Relaxed structures from a DFT study of an interstitial O2 molecule in amorphous InGaZnO4 (cooled at 270 K/ps)

They can include metastable forms and reference structures, such as a clean host or a free molecule. Learned potentials proposed many of the starting structures, and made any amorphous part.

A periodic cell (Ga24In24O98Zn24, charge -2), relaxed in HSE06:
170
Lattice="13.0541 0 0 0 13.0541 0 0 0 13.0541" pbc="T T T"
O 9.863 2.405 0.328
O 4.422 11.867 0.319
O 11.324 4.556 0.39
In 4.77 6.874 0.491
O 7.311 10.215 0.727
O 10.247 11.679 0.731
O 9.761 8.142 0.795
Zn 3.997 3.204 0.987
O 0.066 2.407 1.114
Zn 6.749 4.641 1.053
O 0.338 12.151 1.112
In 2.545 12.632 1.051
O 2.247 10.015 1.22
Zn 9.501 0.415 1.3
Ga 11.351 2.913 1.327
O 4.807 9.246 1.307
In 9.242 10.059 1.412
O 8.803 4.838 1.452
Ga 0.472 10.164 1.59
Zn 6.774 1.686 1.729
Zn 12.423 6.919 1.748
O 3.071 1.522 1.822
O 6.33 6.364 1.805
In 5.687 11.099 1.903
O 0.527 5.207 2.023
Zn 9.502 6.593 1.977
O 3.154 7.027 2.02
O 5.819 3.293 2.124
Ga 3.24 8.865 2.256
O 12.957 8.611 2.427
O 5.835 0.127 2.513
O 11.088 0.65 2.58
O 8.384 1.235 2.728
In 1.501 2.51 2.692
O 2.969 4.129 2.684
Ga 12.584 12.739 2.698
Ga 2.143 5.762 2.818
O 3.211 12.051 2.942
O 11.067 3.355 3.103
Zn 9.162 4.171 3.205
O 11.127 6.423 3.183
O 10.002 9.886 3.307
Zn 4.141 0.659 3.432
O 0.045 11.047 3.375
Zn 4.707 3.825 3.65
Ga 6.702 6.432 3.562
O 6.88 10.937 3.641
O 0.726 0.637 3.777
O 8.505 6.097 3.796
In 12.491 4.799 3.879
O 3.41 9.027 4.013
In 11.95 9.281 4.071
In 7.121 0.004 4.2
In 10.005 1.52 4.19
Zn 1.795 12.009 4.182
O 6.374 8.07 4.28
O 5.243 5.597 4.42
O 1.18 6.149 4.378
O 4.021 2.236 4.634
O 0.834 3.219 4.61
O 9.107 12.616 4.672
Ga 9.509 10.853 4.787
O 9.1 3.313 4.897
Ga 6.705 9.717 4.993
In 10.061 6.465 5.184
In 4.529 7.628 5.2
Zn 0.001 1.589 5.424
O 5.178 12.771 5.354
O 6.908 1.814 5.456
O 0.462 8.849 5.546
Zn 2.298 9.627 5.47
O 11.561 5.118 5.696
O 10.881 8.312 5.667
O 11.184 10.886 5.654
O 11.235 1.411 5.946
Ga 1.301 7.155 5.9
O 8.298 9.981 5.875
In 2.581 2.993 6.048
O 2.353 11.471 5.953
O 5.24 9.664 6.107
Ga 7.881 3.181 6.239
Ga 5.329 1.324 6.255
O 3.185 4.949 6.417
Zn 5.05 4.977 6.424
O 2.874 7.96 6.379
Zn 4.423 11.447 6.556
Zn 10.854 12.538 6.59
O 6.828 4.54 6.787
Zn 12.121 9.534 6.793
O 1.374 1.235 6.853
O 8.966 6.866 6.893
Zn 9.347 8.738 6.952
O 5.406 6.915 7.112
Zn 1.112 12.325 7.234
O 9.284 0.325 7.322
O 4.248 2.406 7.255
In 12.495 4.689 7.431
O 0.771 6.389 7.49
O 12.303 12.333 7.847
O 6.072 0.594 7.933
Ga 10.277 1.814 7.871
O 8.854 3.052 7.869
O 1.255 3.65 7.868
In 7.279 6.36 7.871
In 5.022 8.766 8.103
Zn 2.452 5.298 8.167
Zn 7.787 12.914 8.301
O 11.608 3.045 8.403
O 4.69 10.835 8.432
Ga 1.307 1.972 8.618
O 12.636 9.166 8.579
O 9.756 9.635 8.684
O 7.028 8.417 8.758
O 1.873 11.666 8.831
Zn 12.954 7.212 9.114
In 4.856 1.703 9.151
O 11.852 5.637 9.221
O 3.342 8.389 9.203
Ga 8.116 9.664 9.539
In 1.874 9.765 9.527
O 7.422 11.38 9.474
O 10.451 0.913 9.582
Ga 8.364 3.638 9.573
O 7.607 5.289 9.6
Ga 11.989 12.95 9.564
O 2.831 1.719 9.662
Ga 11.281 9.749 9.701
O 0.417 0.964 9.893
Ga 5.606 11.383 9.904
Ga 11.533 4.021 10.039
O 2.874 5.403 9.998
O 5.335 3.36 10.25
O 7.775 2.093 10.416
O 0.97 8.076 10.549
O 11.716 11.338 10.503
In 2.544 12.762 10.454
O 4.793 12.938 10.512
Zn 2.927 7.173 10.663
O 9.883 3.649 10.792
O 11.233 8.445 11.061
O 12.837 3.603 11.202
In 3.627 3.985 11.306
O 8.497 9.117 11.308
O 5.597 10.136 11.31
O 2.439 10.79 11.252
Zn 7.37 5.996 11.401
In 9.719 1.47 11.455
Ga 6.49 2.73 11.657
O 9.293 6.123 11.908
O 11.73 0.684 12.004
Ga 9.739 7.851 12.01
Ga 12.903 8.325 11.987
In 0.523 1.832 12.054
O 6.408 7.428 12.237
O 1.984 0.413 12.297
O 7.486 4.15 12.339
O 3.446 7.885 12.314
Ga 6.87 9.194 12.285
Zn 5.17 0.291 12.434
In 3.766 9.919 12.512
O 8.316 0.276 12.649
O 4.922 2.184 12.552
O 2.037 3.548 12.585
In 11.915 11.778 12.58
Ga 9.529 4.41 12.769
O 7.1 1.042 12.852
In 0.327 4.762 12.912
O 12.96 6.812 12.943
O 4.599 4.884 12.953
O 12.715 9.864 12.959
